Relaxed structures from a DFT study of these cases:
- 1-octanethiol adsorbed on methylated amorphous SiO2 (a model of SiOCH), with 2.8 Si-CH3 and 1.4 OH per nm²
- the reaction OctSH → C8H17S* + H* (by S-H scission, opening one of the surface's Si-O bonds; OctSH = 1-octanethiol) on methylated amorphous SiO2 (a model of SiOCH), with 2.8 Si-CH3 and 1.4 OH per nm²
- the reaction OH* + OctSH → C8H17S* + H2O (OctSH = 1-octanethiol) on methylated amorphous SiO2 (a model of SiOCH), with 2.8 Si-CH3 and 1.4 OH per nm²

They can include metastable forms and reference structures, such as a clean host or a free molecule. Learned potentials proposed many of the starting structures, and made any amorphous part.

A slab (C8H40O112Si58), relaxed in r2SCAN+rVV10 with the first 68 atoms held:
218
Lattice="16.9037 0 0 -0.0083 17.1644 0 0 0 35" pbc="T T F"
H 10.616 1.342 6
H 2.16 9.924 6
H 2.668 0.668 6.221
H 15.612 7.37 6.189
H 7.798 8.538 6.236
H 11.116 9.25 6.221
H 7.156 15.952 6.189
H 16.246 17.12 6.236
O 8.445 7.943 6.618
O 16.893 16.526 6.618
O 2.127 1.013 6.933
O 10.575 9.595 6.933
O 16.772 5.327 7.092
O 8.316 13.909 7.092
H 2.018 3.974 7.212
H 10.465 12.556 7.212
Si 10.798 1.414 7.449
Si 15.903 6.655 7.436
Si 2.342 9.997 7.449
Si 7.447 15.237 7.436
O 12.301 2.023 7.744
Si 9.534 8.569 7.654
O 3.845 10.606 7.744
Si 1.078 17.151 7.654
H 5.013 0.811 7.884
H 13.46 9.394 7.884
Si 1.007 4.649 8.027
Si 9.455 13.231 8.027
O 9.667 2.399 8.086
O 14.518 6.223 8.148
O 2.218 8.501 8.092
O 1.211 10.981 8.086
O 6.062 14.805 8.148
O 10.665 17.083 8.092
O 10.306 7.273 8.21
O 1.85 15.855 8.21
O 16.693 7.598 8.481
O 8.237 16.18 8.481
O 14.925 2.126 8.704
O 6.469 10.708 8.704
O 0.374 0.865 8.784
O 1.732 5.892 8.81
O 8.822 9.447 8.784
O 10.179 14.474 8.81
O 10.386 4.781 8.875
O 1.93 13.363 8.875
Si 13.327 1.973 9
O 0.263 3.551 8.951
Si 1.32 7.47 8.968
Si 4.871 10.555 9
O 8.71 12.133 8.951
Si 9.767 16.052 8.968
Si 16.445 2.143 9.301
Si 9.608 3.452 9.312
Si 10.824 6.255 9.346
Si 7.989 10.725 9.301
Si 1.152 12.034 9.312
Si 2.368 14.837 9.346
O 13.062 0.506 9.647
O 4.606 9.089 9.647
O 8.096 3.811 9.835
O 16.543 12.393 9.835
O 12.956 3.131 10.101
O 4.5 11.713 10.101
O 10.35 2.717 10.562
O 1.894 11.3 10.562
O 10.039 6.651 10.685
O 1.583 15.233 10.685
Si 5.176 0.87 9.331
Si 13.624 9.452 9.331
O 6.309 1.992 9.47
O 14.757 10.574 9.47
O 12.416 6.213 9.662
Si 14.005 6.524 9.67
O 3.96 14.795 9.662
Si 5.549 15.107 9.67
O 14.19 8.089 9.99
O 5.734 16.671 9.99
O 3.825 1.242 10.151
O 12.273 9.825 10.151
O 1.278 7.916 10.516
O 9.725 16.498 10.516
Si 7.003 2.901 10.581
Si 15.45 11.482 10.581
O 14.91 5.771 10.807
O 6.454 14.353 10.806
O 16.466 1.989 10.904
O 8.01 10.571 10.904
Si 13.213 0.1 11.212
Si 4.758 8.684 11.213
O 5.827 3.766 11.293
O 14.275 12.347 11.293
O 2.093 2.511 11.55
O 6.187 8.017 11.478
O 14.633 16.596 11.477
O 7.912 1.989 11.582
O 16.36 10.571 11.582
O 10.541 11.092 11.551
Si 3.273 1.4 11.668
Si 13.145 2.997 11.715
O 3.552 7.752 11.72
Si 11.721 9.982 11.669
Si 4.689 11.58 11.715
O 11.999 16.334 11.72
Si 9.471 2.357 11.918
Si 0.547 2.757 11.933
O 0.136 4.352 11.877
Si 1.016 10.94 11.918
Si 8.995 11.339 11.934
O 8.583 12.934 11.876
Si 15.485 4.879 12.038
Si 1.983 8.094 11.952
Si 7.029 13.462 12.037
Si 10.43 16.676 11.952
O 13.118 1.441 12.097
O 14.617 3.529 12.063
Si 10.068 7.358 12.132
O 4.662 10.025 12.098
O 6.161 12.112 12.063
Si 1.611 15.94 12.132
O 11.206 8.53 12.215
O 2.749 17.114 12.216
O 8.653 8.079 12.338
O 0.196 16.66 12.335
O 10.173 1.026 12.517
O 1.718 9.609 12.517
O 4.444 2.008 12.643
O 12.891 10.589 12.644
O 12.137 3.728 12.743
O 3.681 12.312 12.743
Si 5.173 3.47 12.755
Si 7.125 7.876 12.782
Si 13.621 12.052 12.756
Si 15.572 16.456 12.78
O 9.375 3.66 12.866
O 0.919 12.243 12.866
O 1.409 7.068 13.033
O 9.855 15.65 13.033
O 10.197 6.204 13.263
O 6.858 6.364 13.279
O 1.74 14.787 13.264
O 15.306 14.944 13.278
O 0.381 2.179 13.42
O 4.119 4.547 13.359
O 8.828 10.762 13.421
O 12.567 13.129 13.359
O 15.375 5.489 13.536
O 6.92 14.073 13.535
O 6.465 3.654 13.743
H 0.782 4.752 13.738
O 14.912 12.235 13.745
H 9.229 13.333 13.74
O 15.314 0.459 13.895
O 6.86 9.043 13.897
Si 9.677 4.824 13.957
Si 1.22 13.407 13.957
Si 6.835 5.14 14.345
Si 15.282 13.722 14.346
Si 12.198 3.647 14.41
Si 3.742 12.231 14.41
Si 16.172 1.724 14.505
Si 7.715 10.31 14.507
O 1.027 5.055 14.622
Si 1.622 6.578 14.575
O 9.475 13.637 14.624
Si 10.069 15.16 14.574
H 11.45 1.372 14.714
H 13.207 1.393 14.721
H 2.997 9.956 14.713
H 4.753 9.979 14.723
O 15.323 3.051 14.827
O 6.864 11.637 14.825
O 10.809 4.289 14.949
Si 14.952 4.646 14.907
O 13.332 4.668 14.923
Si 4.091 5.082 14.939
O 8.356 5.061 14.88
O 2.353 12.873 14.949
Si 6.494 13.231 14.906
O 4.874 13.255 14.921
O 16.803 13.643 14.881
Si 12.538 13.664 14.939
O 3.209 6.445 14.954
O 11.656 15.028 14.953
C 12.323 1.932 15.052
C 3.869 10.517 15.052
O 5.638 5.473 15.38
H 16.708 7.97 15.437
O 14.085 14.056 15.379
H 8.251 16.552 15.436
H 9.837 0.137 15.688
C 0.837 7.773 15.726
H 1.381 8.719 15.688
C 9.284 16.356 15.725
H 2.534 3.367 15.775
H 10.989 11.937 15.761
O 16.872 1.274 15.893
O 8.411 9.867 15.899
H 0.212 0.356 16.012
H 8.674 8.954 16.016
H 12.313 1.959 16.144
H 4.229 2.934 16.075
C 3.508 3.755 16.07
H 3.856 10.544 16.144
H 12.684 11.526 16.091
C 11.954 12.338 16.069
C 15.498 5.377 16.496
H 15.262 6.44 16.55
C 7.04 13.963 16.494
H 6.802 15.025 16.549
H 16.556 5.231 16.689
H 8.098 13.819 16.687
H 0.852 7.425 16.759
H 9.299 16.007 16.759
H 3.435 4.13 17.094
H 11.859 12.718 17.089
H 14.927 4.874 17.28
H 6.47 13.459 17.279
